Relaxed surfaces of Al3Sc (Pm-3m)

Miller indices refer to the conventional cell with roughly a = 4.1 Å. A slab's termination, or an adsorbate's site, needn't be the most stable one. Unless it was free, the lattice is the bulk crystal's, which may come from another functional.

A (111) slab (12 Al and 4 Sc atoms), relaxed in RPBE:
16
Lattice="5.8517 0 0 2.9258 5.0677 0 0 0 22.0668" pbc="T T F"
Al 1.444 0.834 7.319
Al 4.408 0.834 7.319
Al 2.926 3.4 7.319
Sc 5.852 3.378 7.463
Al 5.852 1.666 9.791
Al 4.369 4.235 9.791
Al 7.335 4.235 9.791
Sc 2.926 1.689 9.884
Sc 0 0 12.183
Al 2.926 0.023 12.276
Al 1.483 2.522 12.276
Al 4.369 2.522 12.276
Sc 5.852 3.378 14.604
Al 1.482 0.855 14.748
Al 4.37 0.855 14.748
Al 2.926 3.357 14.748

A (111) slab with O added as an adsorbate (36 Al, 1 O and 12 Sc atoms), relaxed in RPBE with the first 24 atoms held:
49
Lattice="8.7775 5.0677 0 0 10.1354 0 0 0 22.0668" pbc="T T F"
Al 1.444 0.834 6.069
Al 2.926 3.4 6.069
Al 1.482 5.901 6.069
Al 4.37 5.901 6.069
Al 7.333 5.901 6.069
Al 0 8.468 6.069
Al 5.852 8.468 6.069
Al 4.408 10.969 6.069
Al 7.296 10.969 6.069
Sc 0 3.378 6.213
Sc 5.852 3.378 6.213
Sc 2.926 8.446 6.213
Al 0 1.666 8.541
Al 1.483 4.235 8.541
Al 4.369 4.235 8.541
Al 7.335 4.235 8.541
Al 2.926 6.734 8.541
Al 1.443 9.302 8.541
Al 4.409 9.302 8.541
Al 7.295 9.302 8.541
Al 5.852 11.802 8.541
Sc 2.926 1.689 8.634
Sc 0 6.757 8.634
Sc 5.852 6.757 8.634
Sc 2.948 5.083 10.922
Sc 0 10.107 10.934
Sc 5.83 10.151 10.922
Al 4.357 2.53 11.014
Al 0 5.08 11.037
Al 5.86 5.088 10.99
Al 1.446 7.572 11.011
Al 4.421 7.598 11.014
Al 2.918 10.156 10.99
Al 7.331 12.64 11.01
Al 1.476 2.514 11.071
Al 7.301 7.581 11.071
Sc 5.865 3.395 13.333
Sc 2.912 8.462 13.333
Al 2.969 3.409 13.436
Al 0 8.366 13.433
Al 5.808 8.477 13.436
Sc 0 3.35 13.473
Al 1.466 5.936 13.505
Al 4.437 5.955 13.515
Al 4.34 11.023 13.515
Al 7.311 11.004 13.505
Al 7.275 5.898 13.572
Al 1.502 10.966 13.572
O 0 1.534 14.423

A (111) slab with O added as an adsorbate (36 Al, 1 O and 12 Sc atoms), relaxed in RPBE with the first 24 atoms held:
49
Lattice="8.7775 5.0677 0 0 10.1354 0 0 0 22.0668" pbc="T T F"
Al 1.444 0.834 6.069
Al 2.926 3.4 6.069
Al 1.482 5.901 6.069
Al 4.37 5.901 6.069
Al 7.333 5.901 6.069
Al 0 8.468 6.069
Al 5.852 8.468 6.069
Al 4.408 10.969 6.069
Al 7.296 10.969 6.069
Sc 0 3.378 6.213
Sc 5.852 3.378 6.213
Sc 2.926 8.446 6.213
Al 0 1.666 8.541
Al 1.483 4.235 8.541
Al 4.369 4.235 8.541
Al 7.335 4.235 8.541
Al 2.926 6.734 8.541
Al 1.443 9.302 8.541
Al 4.409 9.302 8.541
Al 7.295 9.302 8.541
Al 5.852 11.802 8.541
Sc 2.926 1.689 8.634
Sc 0 6.757 8.634
Sc 5.852 6.757 8.634
Sc 0 0.007 10.935
Al 0 5.073 10.944
Al 1.485 2.506 11.007
Sc 2.901 5.059 10.968
Al 5.844 5.103 11.016
Al 1.428 7.596 11.019
Al 4.386 7.581 11.015
Al 7.292 7.574 11.007
Sc 5.877 10.126 10.968
Al 2.934 10.171 11.016
Al 4.392 12.648 11.015
Al 7.35 12.664 11.019
Sc 5.866 3.408 13.348
Sc 2.911 8.476 13.348
Al 2.977 3.3 13.406
Sc 0 3.451 13.39
Al 5.801 8.368 13.406
Al 1.488 0.877 13.524
Al 4.378 5.929 13.545
Al 7.289 5.945 13.524
Al 0 8.539 13.516
Al 4.4 10.996 13.545
Al 1.497 6.043 13.564
Al 7.281 11.111 13.564
O 0 5.264 14.349
